Relaxed crystal structures

Tl2TiTeO6 (R3), relaxed in rev-vdW-DF2:
{"group": "R3", "cell": {"a": 5.281, "c": 21.615}, "sites": [["Tl", "3a", 0, 0, 0], ["Tl", "3a", 0, 0, 0.2421], ["Ti", "3a", 0, 0, 0.4546], ["Te", "3a", 0, 0, 0.7877], ["O", "9b", 0.0568, 0.3363, 0.4037], ["O", "9b", 0.0568, 0.7203, 0.5053]]}

PbTiO3 (P4mm), relaxed in rev-vdW-DF2:
{"group": "P4mm", "cell": {"a": 3.881, "c": 4.31}, "sites": [["Pb", "1a", 0, 0, 0], ["Ti", "1b", 0.5, 0.5, 0.5389], ["O", "1b", 0.5, 0.5, 0.1292], ["O", "2c", 0.5, 0, 0.6279]]}

Bi2ZnTiO6 (I4mm), relaxed in rev-vdW-DF2:
{"group": "I4mm", "cell": {"a": 5.304, "c": 9.566}, "sites": [["Bi", "4b", 0, 0.5, 0], ["Ti", "2a", 0, 0, 0.2993], ["Zn", "2a", 0, 0, 0.7667], ["O", "2a", 0, 0, 0.1134], ["O", "2a", 0, 0, 0.5691], ["O", "8c", 0.2495, 0.2495, 0.3577]]}

PdAu2TiO6 (C2/m), relaxed in rev-vdW-DF2:
{"group": "C2/m", "cell": {"a": 10.725, "b": 6.126, "c": 4.203, "beta": 91.23}, "sites": [["Ti", "2a", 0, 0, 0], ["Pd", "2b", 0, 0.5, 0], ["Au", "4e", 0.25, 0.25, 0], ["O", "4i", 0.1684, 0, 0.2352], ["O", "8j", 0.919, 0.2463, 0.2254]]}

PdAu2TiO6 (C2/m), relaxed in rev-vdW-DF2:
{"group": "C2/m", "cell": {"a": 9.384, "b": 6.186, "c": 4.443, "beta": 90.48}, "sites": [["Pd", "2a", 0, 0, 0], ["Au", "4f", 0.25, 0.25, 0.5], ["Ti", "2b", 0, 0.5, 0], ["O", "4i", 0.3276, 0, 0.2703], ["O", "8j", 0.0844, 0.2588, 0.2165]]}

PdAu2TiO6 (P-1), relaxed in rev-vdW-DF2:
{"group": "P-1", "cell": {"a": 4.906, "b": 4.913, "c": 4.95, "alpha": 90.83, "beta": 90.69, "gamma": 89.82}, "sites": [["Ti", "1a", 0, 0, 0], ["Pd", "1g", 0, 0.5, 0.5], ["Au", "1f", 0.5, 0, 0.5], ["Au", "1e", 0.5, 0.5, 0], ["O", "2i", 0.1495, 0.664, 0.8401], ["O", "2i", 0.8442, 0.1531, 0.6657], ["O", "2i", 0.6624, 0.8448, 0.1523]]}

PdAu2TiO6 (C2/m), relaxed in rev-vdW-DF2:
{"group": "C2/m", "cell": {"a": 10.234, "b": 5.948, "c": 4.123, "beta": 90.77}, "sites": [["Ti", "2c", 0, 0, 0.5], ["Pd", "2b", 0, 0.5, 0], ["Au", "4e", 0.25, 0.25, 0], ["O", "4i", 0.1741, 0, 0.2685], ["O", "8j", 0.9188, 0.2499, 0.2566]]}

Ag2PdTiO6 (C2/m), relaxed in rev-vdW-DF2:
{"group": "C2/m", "cell": {"a": 10.663, "b": 6.084, "c": 4.177, "beta": 91.8}, "sites": [["Ti", "2a", 0, 0, 0], ["Pd", "2b", 0, 0.5, 0], ["Ag", "4e", 0.25, 0.25, 0], ["O", "4i", 0.166, 0, 0.2384], ["O", "8j", 0.9208, 0.2491, 0.2302]]}

Pb2ZrTiO6 (I4mm), relaxed in rev-vdW-DF2:
{"group": "I4mm", "cell": {"a": 5.698, "c": 8.359}, "sites": [["Pb", "4b", 0, 0.5, 0], ["Ti", "2a", 0, 0, 0.2758], ["Zr", "2a", 0, 0, 0.7742], ["O", "2a", 0, 0, 0.0572], ["O", "2a", 0, 0, 0.5406], ["O", "8c", 0.2427, 0.2427, 0.3099]]}

Pb3TiO6 (I4mm), relaxed in rev-vdW-DF2:
{"group": "I4mm", "cell": {"a": 5.538, "c": 9.949}, "sites": [["Pb", "4b", 0, 0.5, 0], ["Ti", "2a", 0, 0, 0.2894], ["Pb", "2a", 0, 0, 0.7655], ["O", "2a", 0, 0, 0.1154], ["O", "2a", 0, 0, 0.5601], ["O", "8c", 0.2429, 0.2429, 0.3471]]}

Pb3TiO6 (R3), relaxed in rev-vdW-DF2:
{"group": "R3", "cell": {"a": 5.836, "c": 14.174}, "sites": [["Pb", "3a", 0, 0, 0], ["Pb", "3a", 0, 0, 0.4934], ["Ti", "3a", 0, 0, 0.2358], ["Pb", "3a", 0, 0, 0.7342], ["O", "9b", 0.444, -0.0094, 0.9663], ["O", "9b", 0.964, 0.5493, 0.4698]]}
